Relaxed point defects in Co2Ir (Cm)

Each is one defect in a periodic cell, named by the atoms that it adds and removes. Nearby atoms may have rearranged, and its site needn't be the most stable one. Unless it was free, the lattice is the bulk crystal's, which may come from another functional.

One Co vacancy (Co39Ir20, net moment 86 μB), relaxed in r2SCAN:
59
Lattice="-3.1958 6.5951 -5.8848 -6.3916 0 -11.7695 -9.4062 0 0.0154" pbc="T T T"
Ir -11.034 5.301 -16.001
Co -8.553 5.22 -15.596
Co -14.68 2.64 -14.057
Co -9.995 3.943 -14.039
Co -14.722 5.278 -14.038
Co -12.14 2.615 -13.686
Co -16.815 3.957 -13.684
Co -12.1 5.256 -13.723
Ir -13.693 1.294 -12.127
Ir -8.951 2.628 -12.114
Ir -13.652 3.963 -12.125
Ir -8.951 5.273 -12.125
Co -11.109 1.304 -11.77
Co -11.095 3.956 -11.757
Co -6.38 2.651 -11.746
Co -15.792 5.294 -11.746
Ir -12.603 0 -10.089
Ir -7.838 1.294 -10.116
Ir -12.553 2.637 -10.098
Ir -7.862 3.961 -10.084
Ir -12.562 5.275 -10.091
Co -10.077 0 -9.702
Co -5.357 1.375 -9.712
Co -10.033 2.621 -9.705
Co -5.353 3.947 -9.73
Co -10.061 5.292 -9.702
Co -6.791 0 -8.173
Co -11.526 1.317 -8.153
Co -6.799 2.653 -8.154
Co -11.484 3.955 -8.172
Co -6.781 5.283 -8.167
Co -13.641 0 -7.804
Co -8.904 1.339 -7.839
Co -13.62 2.638 -7.799
Co -8.944 3.98 -7.801
Co -13.641 5.294 -7.811
Ir -10.445 0 -6.254
Ir -5.756 1.323 -6.24
Ir -10.456 2.632 -6.24
Ir -5.756 3.967 -6.229
Ir -10.497 5.301 -6.242
Co -7.9 0 -5.878
Co -12.597 1.301 -5.862
Co -7.899 2.639 -5.872
Co -3.184 3.945 -5.861
Co -7.913 5.291 -5.885
Ir -4.659 0 -4.214
Ir -9.366 1.32 -4.206
Ir -4.666 2.634 -4.2
Ir -9.358 3.958 -4.214
Co -2.148 0 -3.837
Co -6.865 1.303 -3.817
Co -2.157 2.648 -3.845
Co -6.837 3.974 -3.82
Co -8.325 0 -2.254
Co -3.585 1.312 -2.282
Co -5.702 0 -1.933
Co -10.445 1.301 -1.926
Ir -2.538 0 -0.329

One Ir vacancy (Co40Ir19, net moment 87.2 μB), relaxed in r2SCAN:
59
Lattice="-3.1958 6.5951 -5.8848 -6.3916 0 -11.7695 -9.4062 0 0.0154" pbc="T T T"
Ir -11.06 5.272 -15.963
Co -8.543 5.276 -15.605
Co -14.719 2.603 -14.072
Co -10.002 3.959 -14.045
Co -14.662 5.314 -13.994
Co -12.121 2.635 -13.712
Co -16.827 3.963 -13.694
Co -12.159 5.326 -13.659
Ir -13.654 1.328 -12.122
Ir -8.953 2.637 -12.124
Ir -13.654 3.989 -12.134
Ir -8.951 5.278 -12.12
Co -6.389 0 -11.759
Co -11.092 1.32 -11.756
Co -15.796 2.628 -11.754
Co -11.097 3.966 -11.753
Co -15.732 5.328 -11.744
Ir -12.545 0 -10.071
Ir -7.864 1.323 -10.078
Ir -12.555 2.637 -10.086
Ir -7.84 3.965 -10.113
Ir -12.585 5.311 -10.137
Co -10.043 0 -9.712
Co -5.348 1.319 -9.72
Co -10.051 2.648 -9.703
Co -5.342 3.96 -9.725
Co -10.064 5.28 -9.713
Co -6.738 0 -8.194
Co -6.806 2.636 -8.16
Co -11.523 3.992 -8.187
Co -6.793 5.282 -8.168
Co -11.466 1.281 -8.11
Co -13.644 0 -7.803
Co -8.963 1.269 -7.774
Co -13.631 2.633 -7.809
Co -8.925 3.961 -7.827
Co -13.635 5.278 -7.822
Ir -5.755 1.317 -6.235
Ir -10.458 2.606 -6.249
Ir -5.757 3.958 -6.239
Ir -10.458 5.267 -6.237
Co -7.953 0 -5.928
Co -12.537 1.267 -5.859
Co -7.901 2.629 -5.868
Co -12.601 3.967 -5.87
Co -7.896 5.275 -5.871
Ir -9.389 1.284 -4.252
Ir -4.679 0 -4.206
Ir -4.644 2.63 -4.228
Ir -9.359 3.959 -4.201
Co -2.166 0 -3.858
Co -6.868 1.315 -3.828
Co -2.147 2.635 -3.841
Co -6.856 3.947 -3.818
Co -8.322 0 -2.267
Co -3.598 1.314 -2.283
Co -5.733 0 -1.932
Co -10.44 1.317 -1.937
Ir -2.553 0 -0.356
